Relaxed point defects in Ga7AlO12 (P-1)

Each is one defect in a periodic cell, named by the atoms that it adds and removes. Nearby atoms may have rearranged, and its site needn't be the most stable one. Unless it was free, the lattice is the bulk crystal's, which may come from another functional.

Ni in place of one Ga atom (Al6Ga41NiO72, charge -1, atomic moments summing to 2 μB), relaxed in r2SCAN:
120
Lattice="-5.3663 1.8145 7.8772 -6.663 5.2165 -7.8956 -10.4101 -6.9908 -0.017" pbc="T T T"
O -11.068 1.077 -6.923
O -5.882 4.528 -6.868
Al -12.504 0.063 -6.251
Ga -10.514 2.712 -6.294
O -13.662 1.691 -6.163
O -14.104 -0.794 -5.684
Ga -15.401 0.767 -5.656
Ga -17.414 -1.869 -5.596
O -8.876 2.464 -5.497
O -11.63 3.338 -4.979
O -16.856 -0.261 -4.903
O -9.356 -0.281 -4.888
O -12.126 0.576 -4.467
Ga -14.005 -2.047 -4.338
Ga -13.072 2.259 -4.271
Ga -5.587 2.251 -4.262
O -6.85 3.892 -4.164
O -7.289 1.333 -3.749
O -14.777 1.357 -3.747
Ga -18.04 0.303 -3.612
Ga -10.54 0.3 -3.604
Ga -8.552 2.992 -3.65
O -12.416 -2.329 -3.454
O -9.481 4.678 -3.452
O -15.18 -1.493 -3.03
O -9.989 1.919 -2.927
O -2.522 1.905 -2.926
Ga -14.62 0.12 -2.357
O -12.754 2.78 -2.419
O -5.273 2.761 -2.405
Ga -16.63 -2.525 -2.299
Ga -9.151 -2.546 -2.286
Ga -7.14 0.112 -2.342
O -17.892 -0.913 -2.212
O -10.433 -0.913 -2.189
O -10.877 -3.427 -1.751
O -7.943 3.569 -1.752
Al -12.059 -1.833 -1.682
O -20.433 -0.179 -1.661
Al -9.131 5.2 -1.664
Ga -14.044 -4.464 -1.624
O -12.99 -0.2 -1.568
O -5.517 -0.213 -1.553
Ga -11.116 2.547 -1.62
O -15.775 0.704 -1.055
O -8.307 0.708 -1.052
O -13.471 -2.835 -0.986
O -10.547 4.172 -0.985
O -16.268 -2.008 -0.463
O -8.794 -2.004 -0.459
O -13.361 4.983 -0.457
Ga -10.696 -4.682 -0.359
Ga -15.291 2.335 -0.373
Ga -7.799 2.335 -0.365
Ga -2.267 -0.354 -0.292
Ga -17.253 -0.321 -0.313
Ga -9.755 -0.334 -0.309
O -10.984 1.339 -0.192
O -3.511 1.324 -0.177
O -18.384 1.369 -0.188
O -18.9 -1.337 0.104
O -11.458 -1.299 0.149
O -3.986 -1.313 0.164
Ga -14.643 -2.285 0.325
Ga -7.17 -2.311 0.336
Ni -20.124 0.393 0.274
Ga -12.69 0.379 0.263
Ga -5.212 0.364 0.282
Ga -11.711 4.734 0.331
O -9.072 -4.864 0.411
O -6.169 2.047 0.426
O -13.65 2.059 0.411
O -11.907 -4.13 0.93
O -14.128 -0.664 1.017
O -6.661 -0.678 1.02
O -8.969 2.868 0.954
O -16.929 0.239 1.535
O -9.453 0.235 1.527
O -1.987 0.221 1.544
Al -13.313 -5.135 1.628
Ga -11.322 -2.509 1.578
Al -10.382 1.87 1.641
Ga -8.396 4.514 1.57
O -14.499 -3.536 1.702
O -11.565 3.461 1.707
O -12.008 0.953 2.146
O -4.535 0.944 2.161
Ga -13.291 2.588 2.242
Ga -15.302 -0.071 2.303
Ga -7.826 -0.09 2.313
Ga -5.814 2.568 2.266
O -17.175 -2.733 2.373
O -9.689 -2.732 2.386
O -19.921 -1.866 2.882
O -12.451 -1.88 2.886
O -7.26 1.518 2.994
O -12.958 -4.638 3.396
O -10.031 2.36 3.421
Ga -13.887 -2.951 3.616
Ga -11.897 -0.261 3.562
Ga -4.414 -0.256 3.59
O -15.149 -1.295 3.706
O -7.676 -1.305 3.724
O -15.592 -3.857 4.125
Ga -16.853 -2.209 4.221
Ga -9.382 -2.227 4.235
Ga -8.434 2.093 4.288
O -10.302 -0.519 4.429
O -13.078 0.322 4.848
O -10.828 -3.285 4.948
O -5.611 0.313 4.864
O -13.566 -2.415 5.454
Ga -7.042 -0.741 5.602
Ga -5 1.91 5.567
O -8.33 0.884 5.705
O -8.773 -1.629 6.142
Al -9.956 -0.034 6.213
Ga -11.951 -2.695 6.288
O -16.615 -4.476 6.809
O -11.371 -1.038 6.894

Ni in place of one Ga atom (Al6Ga41NiO72, charge +1), relaxed in r2SCAN:
120
Lattice="-5.3663 1.8145 7.8772 -6.663 5.2165 -7.8956 -10.4101 -6.9908 -0.017" pbc="T T T"
Ga -10.523 2.698 -6.306
Al -12.489 0.067 -6.242
O -13.686 1.64 -6.184
O -14.14 -0.894 -5.795
Ga -17.389 -1.857 -5.598
Ga -15.402 0.789 -5.632
O -8.888 2.463 -5.505
O -11.637 3.315 -4.983
O -16.83 -0.259 -4.903
O -9.382 -0.274 -4.896
O -12.168 0.534 -4.466
Ga -14.009 -2.085 -4.31
Ga -5.596 2.226 -4.251
Ga -13.073 2.258 -4.259
O -6.851 3.899 -4.183
O -14.772 1.339 -3.762
O -7.299 1.336 -3.747
Ga -8.564 2.989 -3.662
Ga -18.02 0.304 -3.613
Ga -10.556 0.291 -3.597
O -12.412 -2.33 -3.457
O -9.485 4.699 -3.443
O -15.195 -1.478 -3.047
O -10.004 1.921 -2.94
O -12.753 2.779 -2.412
O -5.271 2.762 -2.409
Ga -16.629 -2.541 -2.306
Ga -9.161 -2.541 -2.297
Ga -14.615 0.123 -2.348
Ga -7.142 0.104 -2.346
O -17.92 -0.903 -2.184
O -10.436 -0.924 -2.183
O -10.877 -3.442 -1.743
Al -12.065 -1.835 -1.671
O -7.946 3.582 -1.739
Al -9.124 5.168 -1.671
Ga -14.044 -4.48 -1.62
O -12.994 -0.2 -1.566
O -5.516 -0.223 -1.558
Ga -11.114 2.537 -1.614
O -20.456 -0.145 -1.484
O -15.801 0.723 -1.072
O -8.311 0.691 -1.053
O -13.479 -2.843 -0.985
O -10.527 4.174 -0.987
O -16.294 -2.023 -0.457
Ga -10.708 -4.706 -0.377
O -8.812 -2.057 -0.441
Ga -15.276 2.345 -0.379
Ga -7.795 2.314 -0.367
O -13.33 5 -0.446
Ga -2.282 -0.365 -0.291
Ga -17.209 -0.336 -0.324
Ga -9.755 -0.35 -0.302
O -18.541 1.311 -0.204
O -10.984 1.339 -0.185
O -3.497 1.313 -0.173
O -11.466 -1.3 0.15
O -3.985 -1.324 0.158
O -18.977 -1.231 0.171
Ga -14.649 -2.299 0.329
Ga -7.165 -2.31 0.333
Ni -20.095 0.358 0.311
Ga -12.692 0.379 0.268
Ga -5.21 0.356 0.276
Ga -11.689 4.726 0.322
O -9.033 -5.049 0.402
O -6.162 2.042 0.422
O -13.652 2.061 0.412
O -16.472 2.881 0.921
O -8.969 2.883 0.937
O -11.857 -4.154 0.952
O -14.147 -0.666 1.004
O -6.656 -0.69 1.023
O -21.564 -0.604 0.956
O -9.45 0.234 1.526
O -1.948 0.211 1.538
O -16.939 0.254 1.5
Al -13.301 -5.151 1.635
Ga -11.329 -2.5 1.574
Al -10.383 1.865 1.636
Ga -8.401 4.489 1.614
O -14.484 -3.55 1.705
O -11.564 3.484 1.707
O -12.016 0.964 2.146
O -4.522 0.929 2.156
Ga -13.3 2.589 2.244
Ga -15.307 -0.069 2.298
Ga -7.824 -0.092 2.311
Ga -5.808 2.552 2.26
O -17.163 -2.73 2.363
O -9.688 -2.747 2.372
O -19.949 -1.867 2.878
O -12.446 -1.885 2.894
O -7.246 1.51 3.001
O -12.957 -4.656 3.424
O -10.024 2.357 3.411
Ga -13.89 -2.95 3.6
Ga -11.897 -0.254 3.556
Ga -4.417 -0.273 3.574
O -15.157 -1.299 3.7
O -7.667 -1.312 3.722
O -15.585 -3.868 4.128
Ga -16.849 -2.217 4.221
Ga -9.376 -2.216 4.233
Ga -8.432 2.085 4.286
O -10.305 -0.527 4.428
O -13.08 0.31 4.85
O -5.565 0.306 4.892
O -7.887 3.717 4.945
O -10.814 -3.291 4.963
O -13.603 -2.439 5.457
Ga -7.033 -0.74 5.608
Ga -5.023 1.921 5.57
O -8.316 0.877 5.705
O -8.761 -1.626 6.139
Ga -11.974 -2.67 6.243
Al -9.951 -0.038 6.207
O -16.616 -4.494 6.819
O -11.368 -1.061 6.899

Ni in place of one Ga atom (Al6Ga41NiO72, charge -3, atomic moments summing to 2 μB), relaxed in r2SCAN:
120
Lattice="-5.3663 1.8145 7.8772 -6.663 5.2165 -7.8956 -10.4101 -6.9908 -0.017" pbc="T T T"
O -11.072 1.071 -6.916
O -5.88 4.53 -6.87
Ga -10.513 2.712 -6.296
Al -12.508 0.062 -6.249
O -13.657 1.685 -6.165
O -14.109 -0.794 -5.688
Ga -15.401 0.771 -5.66
Ga -17.415 -1.869 -5.595
O -8.869 2.473 -5.504
O -11.629 3.335 -4.975
O -16.854 -0.257 -4.905
O -9.356 -0.276 -4.892
O -12.132 0.569 -4.467
Ga -14.002 -2.043 -4.337
Ga -5.586 2.249 -4.26
Ga -13.073 2.256 -4.269
O -6.845 3.894 -4.164
O -7.294 1.338 -3.753
O -14.781 1.356 -3.751
Ga -8.551 2.995 -3.653
Ga -18.042 0.299 -3.612
Ga -10.543 0.296 -3.603
O -12.411 -2.323 -3.453
O -9.475 4.686 -3.452
O -15.179 -1.496 -3.025
O -9.989 1.922 -2.933
O -2.523 1.905 -2.929
Ga -14.617 0.123 -2.357
O -12.759 2.771 -2.413
O -5.278 2.756 -2.4
Ga -16.631 -2.528 -2.295
Ga -9.153 -2.55 -2.283
Ga -7.137 0.115 -2.347
O -17.89 -0.913 -2.209
O -10.432 -0.916 -2.185
O -7.949 3.574 -1.752
O -10.884 -3.425 -1.748
Al -12.057 -1.831 -1.682
O -20.425 -0.176 -1.664
Al -9.128 5.202 -1.667
Ga -14.045 -4.466 -1.622
O -12.983 -0.198 -1.573
O -5.508 -0.211 -1.56
Ga -11.116 2.545 -1.618
O -15.777 0.701 -1.051
O -13.47 -2.83 -0.99
O -8.306 0.703 -1.049
O -10.542 4.178 -0.992
O -16.274 -2.013 -0.457
O -8.798 -2.012 -0.452
O -13.363 4.979 -0.451
Ga -10.696 -4.682 -0.359
Ga -15.291 2.337 -0.373
Ga -7.799 2.335 -0.367
Ga -2.268 -0.357 -0.288
Ga -17.255 -0.323 -0.31
Ga -9.755 -0.338 -0.304
O -10.978 1.341 -0.186
O -3.505 1.326 -0.172
O -18.383 1.371 -0.183
O -18.908 -1.334 0.101
O -11.463 -1.301 0.144
O -3.99 -1.315 0.158
Ga -14.644 -2.286 0.326
Ga -7.168 -2.311 0.337
Ni -20.123 0.393 0.27
Ga -12.689 0.383 0.259
Ga -5.211 0.367 0.276
Ga -11.708 4.732 0.329
O -9.069 -4.867 0.407
O -13.645 2.065 0.404
O -6.163 2.053 0.42
O -11.908 -4.134 0.935
O -14.13 -0.659 1.013
O -6.66 -0.674 1.017
O -8.97 2.865 0.957
O -16.94 0.237 1.54
O -9.461 0.235 1.533
O -1.991 0.219 1.549
Al -13.314 -5.138 1.629
Ga -11.324 -2.506 1.577
Al -10.385 1.869 1.641
Ga -8.395 4.516 1.569
O -14.493 -3.54 1.702
O -11.557 3.461 1.705
O -12.01 0.956 2.142
O -4.535 0.945 2.157
Ga -13.29 2.592 2.237
Ga -15.306 -0.071 2.305
Ga -7.83 -0.091 2.316
Ga -5.813 2.572 2.262
O -17.17 -2.725 2.368
O -9.686 -2.728 2.38
O -19.918 -1.866 2.887
O -12.451 -1.88 2.891
O -7.258 1.522 2.991
O -12.962 -4.643 3.395
O -10.035 2.355 3.419
Ga -13.888 -2.952 3.618
Ga -11.895 -0.255 3.561
Ga -4.411 -0.253 3.588
O -15.148 -1.297 3.708
O -7.672 -1.308 3.727
O -15.595 -3.856 4.125
Ga -16.853 -2.208 4.22
Ga -9.382 -2.226 4.232
Ga -8.437 2.089 4.288
O -10.297 -0.515 4.431
O -10.83 -3.284 4.945
O -13.08 0.318 4.852
O -5.609 0.309 4.869
O -13.572 -2.423 5.46
Ga -7.042 -0.746 5.607
Ga -4.997 1.91 5.566
O -8.326 0.881 5.708
O -8.779 -1.627 6.143
Al -9.953 -0.032 6.211
Ga -11.953 -2.696 6.289
O -16.614 -4.481 6.812
O -11.368 -1.035 6.889

Ni in place of one Ga atom (Al6Ga41NiO72, charge -2, atomic moments summing to 2.7 μB), relaxed in r2SCAN:
120
Lattice="-5.3663 1.8145 7.8772 -6.663 5.2165 -7.8956 -10.4101 -6.9908 -0.017" pbc="T T T"
O -11.071 1.074 -6.92
O -5.882 4.53 -6.87
Ga -10.513 2.712 -6.295
Al -12.506 0.062 -6.25
O -13.66 1.688 -6.164
O -14.107 -0.794 -5.687
Ga -15.401 0.769 -5.658
Ga -17.415 -1.869 -5.596
O -8.872 2.469 -5.501
O -11.63 3.336 -4.977
O -16.855 -0.259 -4.905
O -9.357 -0.278 -4.89
O -12.13 0.572 -4.467
Ga -14.003 -2.045 -4.338
Ga -13.073 2.258 -4.27
Ga -5.587 2.25 -4.261
O -6.847 3.894 -4.164
O -7.291 1.336 -3.751
O -14.779 1.356 -3.749
Ga -8.551 2.994 -3.651
Ga -18.04 0.301 -3.612
Ga -10.542 0.298 -3.603
O -12.414 -2.327 -3.453
O -9.478 4.682 -3.452
O -15.181 -1.493 -3.029
O -9.989 1.921 -2.93
O -2.522 1.905 -2.928
Ga -14.618 0.121 -2.357
O -12.756 2.776 -2.416
O -5.274 2.759 -2.403
Ga -16.63 -2.527 -2.297
Ga -9.152 -2.548 -2.285
Ga -7.138 0.113 -2.344
O -17.891 -0.912 -2.21
O -10.433 -0.915 -2.188
O -7.946 3.572 -1.752
O -10.88 -3.426 -1.75
Al -12.058 -1.832 -1.682
O -20.43 -0.178 -1.66
Al -9.13 5.201 -1.665
Ga -14.044 -4.465 -1.623
O -12.988 -0.2 -1.57
O -5.513 -0.213 -1.556
Ga -11.116 2.546 -1.619
O -15.777 0.703 -1.053
O -8.307 0.706 -1.052
O -13.47 -2.833 -0.987
O -10.544 4.175 -0.988
O -16.27 -2.01 -0.461
O -8.796 -2.008 -0.456
O -13.361 4.981 -0.454
Ga -10.696 -4.682 -0.359
Ga -15.291 2.336 -0.373
Ga -7.799 2.335 -0.367
Ga -2.268 -0.355 -0.29
Ga -17.254 -0.322 -0.311
Ga -9.756 -0.336 -0.307
O -10.981 1.34 -0.189
O -3.508 1.325 -0.175
O -18.384 1.37 -0.185
O -18.903 -1.336 0.102
O -11.46 -1.3 0.146
O -3.988 -1.314 0.161
Ga -14.642 -2.286 0.325
Ga -7.169 -2.311 0.336
Ni -20.124 0.393 0.273
Ga -12.689 0.381 0.261
Ga -5.211 0.365 0.279
Ga -11.709 4.733 0.33
O -9.069 -4.864 0.408
O -13.648 2.062 0.408
O -6.166 2.05 0.423
O -11.907 -4.132 0.933
O -14.129 -0.662 1.016
O -6.66 -0.677 1.019
O -8.97 2.867 0.955
O -16.935 0.238 1.538
O -9.457 0.235 1.53
O -1.989 0.22 1.546
Al -13.313 -5.136 1.629
Ga -11.323 -2.507 1.577
Al -10.383 1.869 1.642
Ga -8.396 4.515 1.57
O -14.496 -3.538 1.702
O -11.561 3.462 1.706
O -12.008 0.955 2.144
O -4.535 0.944 2.159
Ga -13.29 2.591 2.24
Ga -15.304 -0.071 2.304
Ga -7.828 -0.091 2.314
Ga -5.813 2.569 2.264
O -17.173 -2.73 2.371
O -9.688 -2.73 2.383
O -19.922 -1.865 2.882
O -12.451 -1.88 2.889
O -7.258 1.52 2.993
O -12.959 -4.641 3.397
O -10.032 2.358 3.42
Ga -13.888 -2.952 3.617
Ga -11.896 -0.258 3.562
Ga -4.412 -0.255 3.589
O -15.149 -1.297 3.707
O -7.674 -1.307 3.725
O -15.593 -3.857 4.126
Ga -16.853 -2.209 4.22
Ga -9.382 -2.226 4.234
Ga -8.435 2.09 4.288
O -10.3 -0.517 4.43
O -13.079 0.32 4.85
O -10.829 -3.285 4.947
O -5.61 0.311 4.867
O -13.57 -2.42 5.457
Ga -7.042 -0.743 5.605
Ga -4.998 1.91 5.567
O -8.328 0.882 5.706
O -8.776 -1.628 6.143
Al -9.955 -0.033 6.212
Ga -11.953 -2.696 6.289
O -16.614 -4.478 6.811
O -11.37 -1.038 6.892

Ni in place of one Ga atom (Al6Ga41NiO72, atomic moments summing to 1 μB), relaxed in r2SCAN:
120
Lattice="-5.3663 1.8145 7.8772 -6.663 5.2165 -7.8956 -10.4101 -6.9908 -0.017" pbc="T T T"
O -11.11 1.065 -6.946
Ga -10.53 2.699 -6.302
Al -12.511 0.064 -6.223
O -13.675 1.673 -6.165
O -14.123 -0.831 -5.717
Ga -17.378 -1.842 -5.607
Ga -15.404 0.789 -5.642
O -8.89 2.461 -5.508
O -11.636 3.327 -4.979
O -9.371 -0.273 -4.899
O -16.84 -0.248 -4.893
O -12.145 0.565 -4.456
Ga -14.005 -2.062 -4.321
Ga -5.583 2.242 -4.263
Ga -13.077 2.265 -4.257
O -6.84 3.9 -4.198
O -7.289 1.34 -3.758
O -14.78 1.356 -3.744
Ga -8.552 2.997 -3.668
Ga -18.032 0.307 -3.605
Ga -10.542 0.302 -3.602
O -12.412 -2.326 -3.456
O -9.476 4.692 -3.454
O -15.188 -1.485 -3.035
O -9.989 1.926 -2.937
O -2.521 1.906 -2.931
O -12.752 2.785 -2.41
O -5.268 2.761 -2.414
Ga -16.624 -2.535 -2.307
Ga -9.16 -2.535 -2.293
Ga -14.63 0.124 -2.345
Ga -7.14 0.116 -2.348
O -17.898 -0.91 -2.199
O -10.436 -0.911 -2.187
O -7.935 3.574 -1.76
O -10.878 -3.426 -1.749
Al -12.063 -1.829 -1.678
Al -9.12 5.187 -1.67
Ga -14.041 -4.47 -1.623
O -20.441 -0.171 -1.58
O -13.001 -0.197 -1.565
O -5.52 -0.221 -1.552
Ga -11.111 2.541 -1.62
O -15.811 0.713 -1.057
O -8.307 0.705 -1.056
O -13.472 -2.838 -0.988
O -10.525 4.17 -0.993
O -16.271 -2.027 -0.462
O -8.802 -2.022 -0.452
Ga -10.7 -4.679 -0.366
Ga -15.291 2.337 -0.373
Ga -7.791 2.33 -0.372
O -13.325 5.009 -0.45
Ga -17.235 -0.357 -0.309
Ga -2.27 -0.35 -0.296
Ga -9.754 -0.337 -0.306
O -18.542 1.314 -0.185
O -10.984 1.341 -0.19
O -3.501 1.319 -0.176
O -18.922 -1.308 0.131
O -11.462 -1.294 0.149
O -3.982 -1.319 0.162
Ga -14.638 -2.292 0.328
Ga -7.171 -2.307 0.339
Ni -20.11 0.387 0.298
Ga -12.691 0.382 0.265
Ga -5.209 0.36 0.28
Ga -11.675 4.747 0.313
O -9.066 -4.93 0.421
O -6.161 2.045 0.424
O -13.655 2.062 0.408
O -11.888 -4.132 0.94
O -21.568 -0.587 0.946
O -8.964 2.871 0.942
O -14.14 -0.661 1.01
O -6.656 -0.683 1.024
O -9.452 0.235 1.527
O -1.946 0.223 1.533
O -16.942 0.253 1.514
Al -13.301 -5.14 1.633
Ga -11.327 -2.498 1.578
Al -10.378 1.87 1.634
Ga -8.389 4.498 1.587
O -14.49 -3.542 1.704
O -11.559 3.49 1.698
O -12.011 0.968 2.144
O -4.52 0.935 2.157
Ga -13.293 2.595 2.236
Ga -15.309 -0.066 2.298
Ga -7.826 -0.09 2.314
Ga -5.807 2.561 2.264
O -17.164 -2.731 2.37
O -9.694 -2.73 2.39
O -19.932 -1.861 2.869
O -12.45 -1.875 2.891
O -7.251 1.515 2.997
O -12.955 -4.642 3.411
O -10.023 2.361 3.411
Ga -13.891 -2.946 3.605
Ga -11.898 -0.25 3.558
Ga -4.414 -0.265 3.583
O -15.155 -1.291 3.701
O -7.674 -1.304 3.729
O -15.587 -3.86 4.125
Ga -16.849 -2.211 4.223
Ga -9.383 -2.217 4.243
Ga -8.429 2.09 4.286
O -10.308 -0.52 4.435
O -13.081 0.323 4.847
O -5.588 0.313 4.875
O -10.828 -3.286 4.975
O -13.596 -2.423 5.455
Ga -7.034 -0.734 5.608
Ga -5.002 1.918 5.568
O -8.322 0.883 5.707
O -8.764 -1.623 6.149
Al -9.955 -0.036 6.214
Ga -11.983 -2.683 6.271
O -16.608 -4.474 6.811
O -11.373 -1.059 6.905

One interstitial H atom (Al6Ga42HO72, charge +1), loosely relaxed in r2SCAN:
121
Lattice="-5.3663 1.8145 7.8772 -6.663 5.2165 -7.8956 -10.4101 -6.9908 -0.017" pbc="T T T"
O -11.11 1.085 -6.918
O -5.843 4.535 -6.868
Ga -10.521 2.717 -6.295
Al -12.512 0.051 -6.249
O -13.695 1.668 -6.186
O -14.138 -0.84 -5.738
Ga -15.423 0.779 -5.652
Ga -17.413 -1.86 -5.589
O -8.868 2.47 -5.535
O -16.844 -0.258 -4.894
O -11.631 3.311 -4.938
O -12.153 0.564 -4.471
Ga -13.102 2.24 -4.35
Ga -14.009 -2.065 -4.338
Ga -5.59 2.242 -4.263
O -6.847 3.895 -4.175
O -7.296 1.336 -3.775
O -14.754 1.361 -3.72
Ga -8.533 2.995 -3.689
Ga -18.035 0.309 -3.609
Ga -10.551 0.283 -3.624
O -12.415 -2.309 -3.466
O -9.478 4.68 -3.454
O -15.199 -1.511 -3.046
O -9.973 1.917 -2.983
O -2.522 1.916 -2.923
Ga -7.15 0.125 -2.355
O -5.286 2.746 -2.406
Ga -16.637 -2.548 -2.297
Ga -9.155 -2.541 -2.299
Ga -14.661 0.079 -2.346
O -12.679 2.738 -2.308
O -17.906 -0.907 -2.202
O -10.437 -0.904 -2.193
O -10.886 -3.416 -1.757
Al -12.065 -1.817 -1.689
H -13.157 2.18 -1.678
O -7.956 3.567 -1.748
Al -9.111 5.196 -1.682
Ga -14.053 -4.456 -1.624
O -20.462 -0.171 -1.59
O -13.002 -0.156 -1.576
O -5.532 -0.21 -1.552
Ga -10.889 2.541 -1.561
O -15.815 0.705 -1.06
O -8.316 0.713 -1.057
O -13.481 -2.82 -0.996
O -10.529 4.212 -0.98
O -16.286 -2.024 -0.461
O -8.803 -2.027 -0.458
O -13.357 5.01 -0.468
Ga -10.735 -4.669 -0.381
Ga -15.346 2.33 -0.353
Ga -7.772 2.329 -0.361
Ga -9.742 -0.351 -0.298
Ga -17.244 -0.344 -0.305
Ga -2.283 -0.331 -0.28
O -10.963 1.326 -0.181
O -3.504 1.33 -0.176
O -18.469 1.353 -0.195
O -18.942 -1.283 0.138
O -11.462 -1.295 0.147
O -3.99 -1.309 0.166
Ga -20.174 0.398 0.248
Ga -14.653 -2.302 0.328
Ga -7.168 -2.297 0.32
Ga -12.689 0.344 0.287
Ga -5.212 0.366 0.279
O -13.643 2.06 0.322
Ga -11.729 4.729 0.329
O -9.102 -4.949 0.41
O -6.154 2.047 0.435
O -11.895 -4.126 0.944
O -8.969 2.866 0.938
O -14.149 -0.669 1.006
O -6.65 -0.69 1.041
O -16.939 0.246 1.522
O -9.447 0.221 1.543
Al -13.312 -5.129 1.637
Ga -11.32 -2.499 1.584
O -1.974 0.228 1.55
Al -10.375 1.86 1.642
Ga -8.398 4.499 1.578
O -14.493 -3.541 1.71
O -11.571 3.459 1.686
O -12.021 0.952 2.129
O -4.532 0.939 2.161
Ga -13.293 2.587 2.209
Ga -15.31 -0.08 2.3
Ga -7.819 -0.094 2.327
Ga -5.811 2.568 2.273
O -17.175 -2.731 2.369
O -9.676 -2.73 2.391
O -19.933 -1.873 2.874
O -12.445 -1.877 2.893
O -14.738 1.546 2.947
O -7.248 1.508 3.017
O -12.962 -4.645 3.416
O -10.04 2.356 3.411
Ga -13.886 -2.947 3.614
Ga -11.895 -0.254 3.561
Ga -4.401 -0.256 3.574
O -15.151 -1.297 3.705
O -7.625 -1.32 3.758
O -15.594 -3.859 4.126
Ga -16.858 -2.199 4.216
Ga -9.382 -2.224 4.246
Ga -8.444 2.119 4.274
O -10.294 -0.519 4.432
O -13.082 0.327 4.841
O -5.581 0.279 4.888
O -10.816 -3.286 4.958
O -13.58 -2.423 5.462
Ga -7.092 -0.641 5.597
Ga -5.023 1.915 5.551
O -8.345 0.907 5.7
O -8.743 -1.637 6.142
Al -9.97 -0.016 6.212
Ga -11.952 -2.674 6.266
O -16.61 -4.486 6.817
O -11.36 -1.044 6.898

One interstitial H atom (Al6Ga42HO72, charge -1), loosely relaxed in r2SCAN:
121
Lattice="-5.3663 1.8145 7.8772 -6.663 5.2165 -7.8956 -10.4101 -6.9908 -0.017" pbc="T T T"
O -11.226 0.975 -6.882
O -5.827 4.517 -6.822
Ga -10.41 2.611 -6.42
Al -12.544 0.008 -6.193
O -13.719 1.648 -6.153
O -14.151 -0.866 -5.716
Ga -17.428 -1.891 -5.566
Ga -15.424 0.773 -5.611
O -8.844 2.455 -5.379
O -11.573 3.252 -5.061
O -14.553 -3.679 -4.97
O -16.862 -0.278 -4.886
O -9.376 -0.291 -4.875
O -12.188 0.506 -4.406
Ga -14.024 -2.052 -4.28
Ga -13.047 2.248 -4.291
Ga -5.589 2.244 -4.242
O -6.832 3.901 -4.131
O -14.778 1.346 -3.744
O -7.263 1.317 -3.72
Ga -18.036 0.302 -3.598
Ga -10.558 0.291 -3.592
Ga -8.547 2.966 -3.597
O -12.42 -2.336 -3.434
O -9.475 4.672 -3.438
O -15.186 -1.446 -2.99
O -9.994 1.892 -2.889
O -2.517 1.908 -2.927
O -12.743 2.769 -2.434
O -5.256 2.783 -2.396
Ga -9.151 -2.557 -2.264
Ga -16.623 -2.516 -2.285
Ga -7.145 0.095 -2.329
Ga -14.627 0.178 -2.29
O -17.919 -0.899 -2.179
O -10.434 -0.923 -2.166
O -10.879 -3.426 -1.733
Al -12.062 -1.829 -1.665
O -7.934 3.571 -1.725
Al -9.133 5.163 -1.66
Ga -14.033 -4.461 -1.619
O -20.509 -0.221 -1.563
O -5.507 -0.195 -1.584
Ga -11.134 2.508 -1.594
O -12.993 -0.21 -1.538
O -13.47 -2.836 -0.966
O -8.301 0.694 -1.031
O -15.777 0.795 -0.993
O -10.522 4.131 -0.969
O -13.203 5.125 -0.587
Ga -10.729 -4.679 -0.36
O -16.279 -1.994 -0.449
O -8.787 -2.034 -0.431
Ga -9.746 -0.351 -0.29
Ga -17.223 -0.298 -0.305
Ga -2.281 -0.346 -0.306
Ga -7.799 2.322 -0.345
Ga -15.246 2.481 -0.282
O -18.504 1.314 -0.193
O -10.965 1.316 -0.165
O -3.491 1.346 -0.173
O -18.946 -1.298 0.144
O -4.018 -1.23 0.136
O -11.455 -1.316 0.173
Ga -14.656 -2.306 0.344
Ga -12.678 0.333 0.305
Ga -20.188 0.379 0.259
Ga -5.203 0.363 0.266
H -14.715 3.925 0.312
Ga -11.684 4.716 0.333
O -9.11 -4.968 0.442
Ga -7.147 -2.321 0.361
O -6.157 2.049 0.427
O -13.597 1.957 0.453
O -11.9 -4.139 0.959
O -6.657 -0.676 1.011
O -8.962 2.876 0.969
O -14.135 -0.704 1.054
O -9.443 0.231 1.539
O -1.966 0.214 1.538
Al -13.314 -5.148 1.642
Ga -11.34 -2.512 1.607
O -16.978 0.175 1.568
Ga -8.386 4.515 1.602
O -14.494 -3.553 1.721
Al -10.38 1.86 1.653
O -11.56 3.468 1.714
O -11.987 0.943 2.183
O -4.523 0.932 2.158
Ga -15.318 -0.078 2.312
Ga -7.812 -0.088 2.308
Ga -13.292 2.582 2.255
Ga -5.802 2.55 2.274
O -17.161 -2.74 2.38
O -9.706 -2.749 2.4
O -12.461 -1.893 2.919
O -7.259 1.525 2.987
O -12.963 -4.653 3.423
O -10.022 2.372 3.419
Ga -4.387 -0.341 3.526
Ga -13.895 -2.961 3.642
Ga -11.907 -0.266 3.583
O -15.153 -1.305 3.728
O -7.647 -1.325 3.684
O -15.593 -3.875 4.143
Ga -16.848 -2.213 4.227
Ga -9.369 -2.221 4.238
Ga -8.434 2.101 4.278
O -10.305 -0.511 4.417
O -5.593 0.271 4.78
O -13.09 0.304 4.871
O -10.826 -3.29 4.955
O -13.566 -2.436 5.49
Ga -7.037 -0.753 5.566
Ga -5.063 1.85 5.55
O -8.315 0.889 5.681
O -8.78 -1.631 6.043
Al -9.939 -0.018 6.194
Ga -11.92 -2.676 6.291
O -16.625 -4.457 6.798
O -11.351 -1.034 6.905
